Relaxed point defects in CdMgPtO4 (P4122)

Each is one defect in a periodic cell, named by the atoms that it adds and removes. Nearby atoms may have rearranged, and its site needn't be the most stable one. Unless it was free, the lattice is the bulk crystal's, which may come from another functional.

One O vacancy (Cd16Mg16O63Pt16, charge +2), loosely relaxed in r2SCAN:
111
Lattice="-12.432 0 0 0 -12.432 0 -6.216 -6.216 8.8124" pbc="T T T"
Pt -3.13 -4.69 0.007
Mg -0.024 -4.74 0.003
O -7.817 -12.245 0.126
O -1.596 -12.21 0.148
O -7.774 -9.568 0.154
O -1.579 -9.531 0.191
O -7.823 -6.014 0.161
O -1.646 -6.047 0.156
O -1.594 -3.363 0.187
O -7.818 -3.312 0.179
Cd -4.364 -7.765 0.89
Cd -10.876 -7.767 1.101
Cd -10.895 -1.564 1.099
Cd -4.658 -1.551 1.101
O -9.092 -10.857 1.974
O -6.41 -10.865 2.048
O -2.888 -10.853 2.02
O -2.914 -4.654 2.027
O -9.196 -4.556 2.019
O -12.628 -10.824 2.061
O -12.663 -4.632 2.06
O -6.454 -4.616 2.066
Mg -7.689 -12.468 2.184
Mg -13.938 -12.435 2.21
Pt -7.745 -9.374 2.178
Pt -13.956 -9.327 2.214
Mg -13.939 -6.217 2.221
Mg -7.893 -6.038 2.192
Pt -13.982 -3.118 2.207
Pt -7.771 -3.082 2.201
O -12.645 -14.043 2.339
O -6.409 -14.047 2.344
O -12.625 -7.819 2.347
O -9.008 -7.772 2.343
O -9.113 -13.976 2.389
O -2.888 -14.004 2.387
O -2.891 -7.801 2.412
Cd -10.904 -10.876 3.319
Cd -4.648 -10.902 3.321
Cd -4.69 -4.666 3.312
Cd -10.955 -4.643 3.332
O -14.007 -15.321 4.222
O -7.803 -15.311 4.222
O -7.819 -12.62 4.249
O -13.995 -9.1 4.235
O -7.694 -9.085 4.161
O -7.709 -6.45 4.173
O -14.033 -12.636 4.267
O -14.032 -6.436 4.279
Pt -3.109 -13.969 4.406
Mg -12.442 -13.936 4.401
Pt -9.325 -13.948 4.409
Mg -6.211 -13.942 4.399
Pt -15.548 -7.76 4.424
Mg -12.413 -7.719 4.403
Pt -9.258 -7.747 4.368
O -10.829 -12.625 4.537
O -4.622 -12.647 4.546
O -4.652 -6.451 4.542
O -10.766 -6.435 4.515
O -10.853 -15.304 4.599
O -4.641 -15.329 4.591
O -10.801 -9.082 4.565
O -4.675 -9.096 4.588
Mg -6.213 -7.72 4.657
Cd -13.986 -10.885 5.508
Cd -7.765 -10.884 5.512
Cd -13.974 -4.668 5.497
Cd -7.753 -4.67 5.486
O -15.765 -14.013 6.426
O -9.55 -13.987 6.436
O -15.767 -7.796 6.435
O -12.194 -7.8 6.448
O -9.499 -7.791 6.381
O -12.224 -14.027 6.469
O -6 -14.046 6.453
Pt -10.894 -15.536 6.603
Pt -4.679 -15.549 6.606
Mg -10.941 -12.412 6.593
Mg -4.713 -12.442 6.606
Pt -10.879 -9.314 6.592
Pt -4.689 -9.339 6.628
O -6.012 -7.814 6.599
Mg -10.894 -6.218 6.591
Mg -4.703 -6.22 6.641
O -12.206 -17.061 6.717
O -6.009 -17.063 6.739
O -12.223 -10.808 6.74
O -15.749 -17.078 6.806
O -9.525 -17.07 6.782
O -15.769 -10.873 6.786
O -9.542 -10.862 6.793
O -6.021 -10.846 6.755
Cd -13.99 -13.974 7.695
Cd -7.735 -13.988 7.681
Cd -13.954 -7.777 7.675
Cd -7.813 -7.776 7.786
O -17.069 -15.767 8.632
O -10.887 -15.784 8.631
O -17.092 -9.56 8.63
O -10.862 -9.533 8.611
O -10.813 -18.457 8.653
O -17.052 -18.443 8.683
O -17.061 -12.235 8.672
O -10.896 -12.203 8.676
Mg -12.43 -17.182 8.78
Pt -15.542 -17.133 8.795
Pt -9.319 -17.116 8.811
Mg -6.22 -17.136 8.804
Pt -15.566 -10.893 8.806
Mg -12.466 -10.893 8.803

One O vacancy (Cd16Mg16O63Pt16, charge +1, atomic moments summing to 0.8 μB), loosely relaxed in r2SCAN:
111
Lattice="-12.432 0 0 0 -12.432 0 -6.216 -6.216 8.8124" pbc="T T T"
Pt -3.128 -4.692 0.008
Mg -0.018 -4.735 0.004
O -7.808 -12.241 0.125
O -1.594 -12.216 0.143
O -7.768 -9.56 0.149
O -7.819 -6.013 0.149
O -1.578 -9.538 0.183
O -1.635 -6.038 0.153
O -1.594 -3.357 0.184
O -7.81 -3.315 0.178
Cd -4.536 -7.785 0.989
Cd -10.859 -7.781 1.117
Cd -10.881 -1.547 1.102
Cd -4.665 -1.547 1.098
O -9.138 -10.918 1.981
O -2.894 -10.857 2.015
O -6.384 -10.848 2.041
O -2.914 -4.652 2.029
O -9.176 -4.572 2.02
O -12.639 -10.826 2.066
O -12.662 -4.631 2.063
O -6.445 -4.625 2.063
Mg -13.938 -12.433 2.207
Mg -7.704 -12.426 2.194
Pt -13.968 -9.328 2.203
Pt -7.661 -9.296 2.164
Mg -13.946 -6.222 2.212
Mg -7.87 -6.075 2.193
Pt -13.982 -3.116 2.204
Pt -7.764 -3.085 2.201
O -12.644 -14.042 2.334
O -6.415 -14.034 2.342
O -12.635 -7.819 2.336
O -9.104 -13.985 2.388
O -2.892 -14.005 2.385
O -9.017 -7.754 2.351
O -2.917 -7.8 2.397
Cd -10.883 -10.877 3.302
Cd -4.657 -10.903 3.316
Cd -10.94 -4.652 3.326
Cd -4.687 -4.663 3.316
O -14.006 -15.322 4.22
O -7.795 -15.314 4.221
O -14.004 -9.104 4.226
O -7.688 -9.07 4.187
O -7.719 -6.441 4.189
O -14.034 -12.636 4.267
O -7.815 -12.624 4.262
O -14.035 -6.434 4.27
Pt -9.324 -13.952 4.407
Pt -3.109 -13.968 4.406
Mg -12.438 -13.935 4.401
Mg -6.216 -13.935 4.405
Pt -15.547 -7.761 4.418
Mg -12.415 -7.725 4.395
Pt -9.266 -7.749 4.374
O -10.838 -12.629 4.539
O -4.653 -6.455 4.53
O -10.788 -6.435 4.514
O -10.857 -15.309 4.59
O -4.644 -15.325 4.59
O -4.619 -12.643 4.553
O -10.809 -9.092 4.569
O -4.665 -9.103 4.591
Mg -6.222 -7.73 4.625
Cd -13.982 -10.884 5.506
Cd -7.765 -10.865 5.493
Cd -13.976 -4.668 5.501
Cd -7.75 -4.669 5.488
O -15.762 -14.008 6.426
O -9.55 -13.992 6.432
O -15.759 -7.797 6.431
O -12.202 -7.81 6.448
O -9.506 -7.796 6.395
O -12.227 -14.032 6.472
O -6.009 -14.038 6.465
Pt -10.896 -15.539 6.598
Pt -4.678 -15.545 6.609
Mg -10.938 -12.421 6.593
Mg -4.716 -12.441 6.614
Pt -10.877 -9.32 6.593
Pt -4.684 -9.336 6.629
O -6.002 -7.809 6.584
Mg -10.899 -6.222 6.585
Mg -4.691 -6.212 6.635
O -12.206 -17.064 6.717
O -6.007 -17.06 6.74
O -12.223 -10.817 6.742
O -15.748 -17.073 6.785
O -9.525 -17.072 6.777
O -15.764 -10.872 6.788
O -9.537 -10.867 6.793
O -6.021 -10.838 6.757
Cd -13.991 -13.987 7.703
Cd -7.753 -13.987 7.693
Cd -13.956 -7.768 7.686
Cd -7.803 -7.776 7.768
O -10.815 -18.458 8.648
O -17.065 -15.764 8.632
O -10.874 -15.778 8.622
O -17.087 -9.553 8.637
O -10.863 -9.537 8.617
O -17.047 -18.442 8.676
O -17.058 -12.237 8.683
O -10.884 -12.223 8.684
Mg -12.43 -17.17 8.787
Mg -18.642 -17.139 8.809
Pt -15.529 -17.122 8.805
Pt -9.319 -17.119 8.805
Pt -15.559 -10.894 8.808
Mg -12.457 -10.902 8.803

One Cd vacancy (Cd15Mg16O64Pt16, charge -1, atomic moments summing to 0.9 μB), loosely relaxed in r2SCAN:
111
Lattice="-12.432 0 0 0 -12.432 0 -6.216 -6.216 8.8124" pbc="T T T"
Mg -12.399 -10.919 0.032
Pt -9.308 -10.896 0.007
Mg -6.217 -10.94 0.004
Pt -3.109 -4.68 0.003
O -7.808 -12.238 0.145
O -1.593 -12.226 0.141
O -7.808 -6.016 0.133
O -1.593 -6.01 0.137
O -7.772 -9.543 0.173
O -1.579 -9.543 0.162
O -7.79 -3.328 0.179
O -1.57 -3.328 0.182
Cd -10.869 -7.813 1.128
Cd -4.674 -7.76 1.095
Cd -4.67 -1.555 1.109
Cd -10.867 -1.511 1.116
O -2.905 -10.857 2.013
O -12.687 -10.798 2.046
O -9.12 -10.822 1.999
O -9.099 -4.651 2.017
O -2.887 -4.646 2.028
O -6.424 -10.842 2.067
O -12.634 -4.62 2.063
O -6.416 -4.621 2.056
Mg -13.906 -12.411 2.221
Mg -7.775 -12.405 2.221
Pt -13.967 -9.33 2.184
Pt -7.761 -9.337 2.196
Mg -13.94 -6.218 2.201
Mg -7.712 -6.224 2.204
Pt -13.963 -3.108 2.201
Pt -7.745 -3.112 2.204
O -12.637 -14.035 2.326
O -6.432 -14.02 2.341
O -12.657 -7.813 2.313
O -6.408 -7.81 2.345
O -9.102 -14.019 2.397
O -2.88 -13.998 2.381
O -9.097 -7.789 2.384
O -2.903 -7.774 2.384
Cd -4.677 -10.88 3.309
Cd -10.875 -4.682 3.298
Cd -4.67 -4.675 3.302
O -13.992 -15.317 4.22
O -7.779 -15.334 4.223
O -14.019 -9.108 4.204
O -7.781 -9.104 4.216
O -7.802 -12.658 4.286
O -14.032 -12.641 4.27
O -14.013 -6.438 4.262
O -7.807 -6.414 4.257
Pt -15.534 -13.969 4.401
Pt -9.329 -13.951 4.415
Mg -12.407 -13.908 4.372
Mg -6.212 -13.947 4.402
Mg -12.401 -7.786 4.378
Pt -9.333 -7.772 4.404
Mg -6.219 -7.716 4.399
Pt -3.107 -7.748 4.402
O -10.79 -12.671 4.548
O -4.614 -12.641 4.541
O -10.838 -6.433 4.534
O -4.616 -6.42 4.549
O -10.848 -15.334 4.585
O -4.64 -15.325 4.576
O -10.816 -9.132 4.6
O -4.646 -9.103 4.587
Cd -13.939 -10.874 5.484
Cd -7.805 -10.874 5.475
Cd -13.98 -4.676 5.493
Cd -7.755 -4.679 5.506
O -15.752 -14.009 6.42
O -9.538 -14.009 6.438
O -15.755 -7.795 6.426
O -9.539 -7.779 6.427
O -12.215 -14.021 6.452
O -6.004 -14.031 6.467
O -12.234 -7.815 6.455
O -6.01 -7.814 6.47
Pt -10.899 -15.54 6.607
Pt -4.675 -15.547 6.6
Mg -10.91 -12.396 6.574
Mg -4.709 -12.433 6.609
Pt -10.891 -9.314 6.593
Pt -4.683 -9.328 6.608
Mg -10.935 -6.223 6.596
Mg -4.703 -6.214 6.61
O -12.228 -17.052 6.744
O -6.022 -10.837 6.736
O -15.756 -17.08 6.763
O -9.546 -17.079 6.784
O -6.009 -17.051 6.757
O -15.75 -10.861 6.782
O -12.225 -10.82 6.759
O -9.531 -10.842 6.804
Cd -13.972 -13.984 7.702
Cd -7.753 -13.974 7.708
Cd -13.977 -7.768 7.708
Cd -7.765 -7.768 7.71
O -17.056 -15.757 8.611
O -10.859 -15.765 8.628
O -17.072 -9.54 8.634
O -10.833 -18.451 8.669
O -17.032 -18.444 8.658
O -17.046 -12.244 8.681
O -10.83 -12.228 8.661
O -10.858 -9.546 8.651
Pt -9.323 -17.121 8.804
Mg -18.642 -10.932 8.807
Pt -15.538 -10.904 8.808
Mg -12.425 -10.923 8.807

One Pt vacancy (Cd16Mg16O64Pt15, charge -4), loosely relaxed in r2SCAN:
111
Lattice="-12.432 0 0 0 -12.432 0 -6.216 -6.216 8.8124" pbc="T T T"
Mg -6.267 -10.948 0.005
Mg -6.22 -4.698 0.005
O -7.807 -6.014 0.117
O -1.6 -5.985 0.14
O -1.661 -12.167 0.169
O -1.571 -9.507 0.204
O -7.79 -3.339 0.197
O -1.57 -3.297 0.168
O -7.198 -12.625 0.31
O -7.551 -9.475 0.251
Cd -10.828 -7.873 1.044
Cd -4.88 -1.437 1.04
Cd -4.693 -7.765 1.08
Cd -10.811 -1.49 1.111
O -2.871 -10.82 2.022
O -9.122 -4.663 2.018
O -2.895 -4.63 2.016
O -12.636 -10.823 2.098
O -6.357 -10.815 2.115
O -12.639 -4.59 2.058
O -6.42 -4.641 2.078
Mg -13.934 -12.424 2.188
Mg -7.694 -12.421 2.187
O -8.958 -10.888 2.224
Pt -13.938 -9.295 2.207
Pt -7.713 -9.342 2.208
Mg -13.925 -6.192 2.207
Mg -7.722 -6.24 2.175
Pt -13.979 -3.078 2.197
Pt -7.75 -3.133 2.233
O -12.606 -7.778 2.348
O -6.397 -7.761 2.328
O -12.64 -14.021 2.358
O -9.091 -14.022 2.414
O -2.935 -13.989 2.359
O -9.1 -7.803 2.386
O -2.875 -7.76 2.362
O -6.389 -14.133 2.501
Cd -10.786 -10.847 3.209
Cd -4.622 -10.92 3.309
Cd -10.897 -4.653 3.307
Cd -4.655 -4.662 3.343
O -14.005 -15.307 4.213
O -13.976 -9.08 4.236
O -7.813 -6.423 4.242
O -7.831 -15.347 4.257
O -7.789 -12.68 4.321
O -14.042 -12.608 4.254
O -7.804 -9.096 4.256
Mg -6.217 -7.752 4.333
O -14.024 -6.391 4.268
Pt -9.333 -13.954 4.424
Pt -3.116 -13.965 4.397
Mg -12.447 -13.907 4.403
Mg -12.418 -7.692 4.407
Pt -9.317 -7.749 4.413
Pt -3.1 -7.738 4.385
Mg -6.217 -13.967 4.476
O -10.842 -12.607 4.542
O -4.646 -6.467 4.486
O -10.888 -15.297 4.574
O -4.628 -15.311 4.551
O -4.62 -12.639 4.568
O -10.859 -9.093 4.596
O -4.602 -9.132 4.553
O -10.823 -6.393 4.555
Cd -13.968 -10.868 5.503
Cd -7.777 -10.877 5.468
Cd -7.813 -4.703 5.5
Cd -14.079 -4.628 5.599
O -6.045 -7.917 6.308
O -15.765 -14.018 6.423
O -9.558 -13.976 6.448
O -15.775 -7.805 6.395
O -9.498 -7.774 6.45
O -12.259 -13.993 6.461
O -6.037 -13.975 6.48
O -12.225 -7.806 6.451
Pt -4.722 -15.556 6.6
Pt -10.928 -15.511 6.602
Mg -4.711 -12.456 6.635
Mg -10.94 -12.408 6.603
Pt -10.885 -9.294 6.612
Pt -4.684 -9.349 6.578
Mg -10.932 -6.208 6.621
Mg -4.742 -6.205 6.619
O -15.912 -4.671 6.575
O -12.229 -17.039 6.71
O -6.077 -17.031 6.691
O -6.013 -10.857 6.732
O -9.563 -17.036 6.788
O -15.743 -10.878 6.792
O -12.225 -10.806 6.752
O -9.537 -10.846 6.793
Cd -7.739 -13.982 7.731
Cd -14.055 -7.708 7.698
Cd -14.036 -14.089 7.765
Cd -7.554 -7.653 7.769
O -17.664 -6.404 8.497
O -10.774 -18.382 8.64
O -17.325 -15.685 8.555
O -10.864 -15.722 8.606
O -17.075 -9.554 8.614
O -10.863 -9.513 8.641
O -17.058 -12.229 8.692
O -10.833 -12.2 8.67
Mg -18.601 -17.163 8.802
Pt -9.326 -17.056 8.811
Pt -15.54 -10.906 8.811
Pt -9.324 -10.868 8.811
Mg -6.213 -10.914 8.805

One Pt vacancy (Cd16Mg16O64Pt15, charge -3, atomic moments summing to 0.9 μB), loosely relaxed in r2SCAN:
111
Lattice="-12.432 0 0 0 -12.432 0 -6.216 -6.216 8.8124" pbc="T T T"
Mg -6.254 -10.952 0.001
Mg -6.219 -4.696 0.003
O -7.805 -6.016 0.122
O -1.599 -5.986 0.139
O -1.66 -12.169 0.166
O -1.567 -9.503 0.2
O -7.793 -3.343 0.197
O -1.573 -3.297 0.173
O -7.248 -12.589 0.295
O -7.563 -9.464 0.26
Cd -4.861 -1.444 1.042
Cd -10.844 -7.846 1.057
Cd -4.677 -7.757 1.086
Cd -10.824 -1.505 1.11
O -2.875 -10.819 2.02
O -9.123 -4.663 2.018
O -2.898 -4.63 2.016
O -12.641 -10.821 2.091
O -6.361 -10.818 2.108
O -12.642 -4.59 2.06
O -6.423 -4.642 2.076
Mg -13.941 -12.426 2.189
Mg -7.689 -12.436 2.183
Pt -13.943 -9.294 2.207
Pt -7.718 -9.349 2.194
Mg -13.927 -6.19 2.207
Mg -7.724 -6.236 2.177
Pt -13.982 -3.081 2.201
Pt -7.752 -3.133 2.231
O -8.953 -10.864 2.254
O -12.609 -7.78 2.348
O -6.407 -7.788 2.322
O -12.647 -14.022 2.358
O -9.093 -14.02 2.41
O -2.941 -13.993 2.369
O -9.101 -7.809 2.376
O -2.873 -7.757 2.366
O -6.389 -14.129 2.489
Cd -10.816 -10.853 3.223
Cd -4.622 -10.918 3.314
Cd -10.898 -4.653 3.307
Cd -4.661 -4.656 3.332
O -14.013 -15.309 4.218
O -13.98 -9.081 4.233
O -7.794 -9.103 4.229
O -7.806 -6.426 4.239
O -7.829 -15.343 4.255
O -7.794 -12.67 4.314
O -14.051 -12.614 4.257
Mg -6.21 -7.747 4.341
O -14.024 -6.392 4.272
Pt -9.334 -13.954 4.42
Pt -3.122 -13.966 4.403
Mg -12.449 -13.911 4.4
Pt -9.311 -7.75 4.407
Mg -12.417 -7.695 4.409
Pt -3.099 -7.738 4.388
Mg -6.222 -13.963 4.468
O -10.842 -12.609 4.538
O -4.639 -6.455 4.494
O -10.884 -15.298 4.576
O -4.639 -15.319 4.579
O -4.627 -12.642 4.57
O -10.852 -9.094 4.59
O -4.604 -9.128 4.554
O -10.814 -6.399 4.552
Cd -13.968 -10.868 5.502
Cd -7.771 -10.872 5.479
Cd -7.812 -4.701 5.495
Cd -14.051 -4.635 5.585
O -6.045 -7.915 6.319
O -15.765 -14.026 6.433
O -9.56 -13.974 6.443
O -15.773 -7.803 6.398
O -9.493 -7.778 6.44
O -12.256 -13.996 6.461
O -6.025 -14.004 6.487
O -12.219 -7.807 6.451
Pt -4.715 -15.567 6.615
Pt -10.923 -15.51 6.602
Mg -4.709 -12.452 6.632
Mg -10.938 -12.406 6.602
Pt -10.882 -9.297 6.608
Pt -4.681 -9.349 6.578
Mg -10.925 -6.21 6.619
Mg -4.745 -6.219 6.625
O -15.913 -4.649 6.553
O -12.225 -17.037 6.717
O -6.073 -17.035 6.698
O -6.01 -10.858 6.733
O -12.223 -10.806 6.749
O -9.559 -17.034 6.788
O -15.742 -10.879 6.791
O -9.534 -10.847 6.792
Cd -7.754 -13.975 7.723
Cd -14.042 -7.725 7.697
Cd -14.023 -14.062 7.751
Cd -7.571 -7.66 7.767
O -17.307 -15.679 8.549
O -17.618 -6.371 8.513
O -10.775 -18.384 8.642
O -10.868 -15.718 8.609
O -17.073 -9.558 8.612
O -10.86 -9.513 8.636
O -17.06 -12.232 8.687
O -10.834 -12.202 8.67
Mg -18.612 -17.168 8.806
Pt -9.325 -17.056 8.81
Pt -15.541 -10.909 8.81
Pt -9.324 -10.87 8.81
Mg -6.214 -10.912 8.806

One interstitial O atom (Cd16Mg16O65Pt16, charge -2), loosely relaxed in r2SCAN:
113
Lattice="-12.432 0 0 0 -12.432 0 -6.216 -6.216 8.8124" pbc="T T T"
O -4.727 -12.253 0.025
Mg -12.423 -4.736 0.019
Pt -9.337 -4.704 0.035
O -1.561 -12.222 0.061
Mg -6.22 -10.934 0.057
Mg -6.218 -4.768 0.073
Pt -3.095 -4.712 0.055
O -7.781 -12.264 0.203
O -7.732 -9.533 0.222
O -7.835 -6.04 0.196
O -1.589 -6.014 0.169
O -7.784 -3.368 0.221
O -1.563 -3.345 0.179
O -0.519 -8.767 0.545
Cd -4.593 -7.862 1.143
Cd -10.984 -7.809 1.122
Cd -10.859 -1.489 1.057
Cd -4.681 -1.604 1.156
O -2.744 -10.681 1.819
O -9.077 -10.856 2.024
O -12.543 -10.783 2.042
Mg -13.885 -12.332 2.107
O -6.397 -10.809 2.127
O -9.13 -4.662 2.058
O -12.611 -4.595 2.091
O -6.442 -4.647 2.125
O -2.851 -4.624 2.072
Mg -7.698 -12.432 2.239
Pt -7.741 -9.312 2.243
Pt -13.93 -3.069 2.187
Pt -7.768 -3.128 2.243
O -12.615 -13.976 2.292
O -2.841 -13.949 2.331
Pt -13.762 -9.191 2.263
Mg -13.875 -6.204 2.277
Mg -7.754 -6.232 2.266
O -6.44 -14.058 2.382
O -9.104 -14.006 2.382
O -9.142 -7.799 2.439
O -6.404 -7.802 2.367
O -2.81 -7.738 2.427
O -12.512 -7.692 2.683
Cd -4.481 -10.837 3.166
Cd -10.842 -10.862 3.309
Cd -4.664 -4.667 3.337
Cd -10.881 -4.761 3.384
O -13.967 -15.246 4.195
O -13.998 -12.556 4.187
O -7.816 -15.335 4.251
Pt -3.069 -13.886 4.347
O -7.828 -12.649 4.295
O -14.112 -9.175 4.338
O -7.804 -9.098 4.266
O -7.858 -6.414 4.335
Pt -9.348 -13.975 4.407
Mg -12.42 -13.877 4.372
Mg -6.202 -13.934 4.413
Pt -15.558 -7.764 4.435
Mg -6.229 -7.708 4.43
O -14.058 -6.432 4.373
O -10.911 -15.318 4.538
O -4.576 -15.261 4.51
O -4.588 -12.566 4.471
Pt -9.363 -7.762 4.474
O -4.623 -6.427 4.54
O -10.831 -12.612 4.558
O -4.662 -9.13 4.586
Mg -12.495 -7.773 4.602
O -10.878 -9.151 4.68
O -10.893 -6.472 4.661
Cd -13.965 -4.595 5.438
Cd -7.774 -10.892 5.525
Cd -13.97 -10.928 5.58
Cd -7.793 -4.645 5.658
O -9.601 -14.032 6.406
O -5.929 -14.017 6.413
O -15.686 -13.907 6.37
Pt -16.993 -15.51 6.537
O -12.258 -14.001 6.457
O -15.778 -7.818 6.452
O -9.585 -7.832 6.507
O -5.998 -7.823 6.475
O -5.8 -17.053 6.558
Pt -10.977 -15.577 6.564
Mg -4.698 -12.428 6.598
Pt -4.694 -9.346 6.617
O -12.278 -7.904 6.597
Mg -4.657 -6.215 6.6
Mg -10.924 -12.47 6.651
Pt -10.912 -9.384 6.69
Mg -11.061 -6.307 6.731
O -9.803 -4.813 6.652
O -15.658 -17.074 6.776
O -12.327 -17.066 6.793
O -15.765 -10.874 6.827
O -12.229 -10.903 6.83
O -9.54 -10.899 6.844
O -6.021 -10.854 6.763
O -7.92 -16.167 7.702
Cd -13.984 -13.991 7.738
Cd -7.757 -14.003 7.695
Cd -7.75 -7.779 7.709
Cd -14.057 -7.79 7.801
O -16.88 -15.723 8.533
O -17.026 -18.385 8.642
Pt -9.328 -17.161 8.61
O -10.868 -15.788 8.564
O -17.077 -9.544 8.644
Mg -6.256 -16.885 8.667
O -10.817 -12.277 8.748
O -17.053 -12.242 8.689
O -10.881 -9.6 8.707
Pt -15.476 -17.11 8.797

One interstitial Mg atom (Cd16Mg17O64Pt16, charge +2), loosely relaxed in r2SCAN:
113
Lattice="-12.432 0 0 0 -12.432 0 -6.216 -6.216 8.8124" pbc="T T T"
Pt -9.298 -10.846 0.033
Mg -6.18 -4.801 0.001
Mg -12.423 -4.679 0.024
Pt -9.279 -4.746 0.029
O -7.805 -12.167 0.117
O -1.615 -12.222 0.142
Mg -12.444 -10.948 0.051
O -1.566 -9.501 0.219
O -7.878 -9.348 0.203
O -7.904 -6.251 0.184
O -1.536 -6.11 0.154
O -7.76 -3.41 0.168
O -1.582 -3.37 0.18
Cd -12.14 -7.701 0.477
Mg -9.41 -7.711 0.508
Cd -4.685 -7.795 1.126
Cd -4.638 -1.578 1.062
Cd -10.854 -1.546 1.095
O -2.926 -10.881 2.021
O -9.064 -10.834 2.042
O -6.394 -10.795 2.042
O -9.051 -4.692 2.041
O -6.385 -4.669 2.047
O -2.903 -4.676 2.024
O -12.68 -10.831 2.091
O -12.647 -4.667 2.063
Mg -13.964 -12.447 2.196
Mg -7.679 -12.421 2.187
Pt -13.972 -3.138 2.193
Pt -7.701 -3.14 2.184
O -9.035 -14.024 2.309
O -6.388 -14.047 2.307
Pt -14.031 -9.344 2.273
Pt -7.721 -9.299 2.264
Mg -14.008 -6.206 2.32
Mg -7.655 -6.211 2.343
O -12.655 -1.618 2.264
O -2.895 -14.042 2.391
O -9.111 -7.782 2.416
O -6.387 -7.805 2.43
O -12.714 -7.834 2.458
O -2.944 -7.802 2.455
Cd -4.678 -10.882 3.338
Cd -10.88 -10.82 3.258
Cd -10.867 -4.757 3.277
Cd -4.659 -4.689 3.342
O -13.991 -15.331 4.213
O -7.753 -15.333 4.203
O -7.782 -12.649 4.242
Mg -12.379 -13.954 4.274
Pt -9.302 -13.977 4.307
O -14.02 -12.672 4.256
O -14.054 -9.129 4.28
O -7.775 -9.124 4.271
O -14.052 -6.439 4.348
Pt -15.531 -13.987 4.405
Mg -6.202 -13.95 4.391
O -10.801 -12.636 4.415
Pt -9.336 -7.77 4.446
O -7.808 -6.446 4.358
O -10.816 -15.363 4.491
Pt -15.568 -7.759 4.476
Mg -12.446 -7.743 4.479
Mg -6.208 -7.735 4.5
O -4.656 -15.338 4.634
O -4.62 -12.663 4.559
O -10.873 -9.114 4.62
O -10.841 -6.446 4.59
O -4.628 -6.412 4.624
O -4.657 -9.123 4.659
Cd -13.97 -10.922 5.505
Cd -7.714 -10.919 5.522
Cd -13.981 -4.66 5.52
Cd -7.724 -4.654 5.538
O -12.104 -14.028 6.28
O -9.588 -14.008 6.289
Pt -10.869 -15.573 6.522
O -15.727 -13.992 6.45
Mg -10.889 -12.412 6.502
O -12.217 -7.853 6.534
O -15.759 -7.797 6.498
O -9.548 -7.825 6.452
O -6.005 -14.003 6.627
Mg -4.677 -12.414 6.582
Pt -10.888 -9.363 6.631
O -5.981 -7.828 6.564
Mg -10.925 -6.235 6.63
O -12.219 -17.045 6.744
Pt -17.092 -15.513 6.65
Pt -17.09 -9.345 6.671
Mg -17.128 -6.201 6.67
O -9.527 -17.093 6.786
O -15.746 -17.032 6.823
O -5.994 -17.002 6.832
O -15.731 -10.892 6.822
O -12.222 -10.888 6.756
O -9.509 -10.896 6.783
O -5.978 -10.87 6.812
Cd -13.765 -13.998 7.41
Cd -7.997 -14.023 7.576
Cd -7.779 -7.78 7.741
Cd -13.974 -7.777 7.766
O -10.85 -15.73 8.564
O -10.803 -12.312 8.617
O -10.823 -9.622 8.647
O -17.017 -18.385 8.733
O -10.828 -18.431 8.681
O -16.948 -15.551 8.699
O -16.903 -12.426 8.705
O -17.006 -9.6 8.691
Mg -12.408 -17.105 8.804
Pt -9.331 -17.104 8.809
Pt -9.305 -10.968 8.805
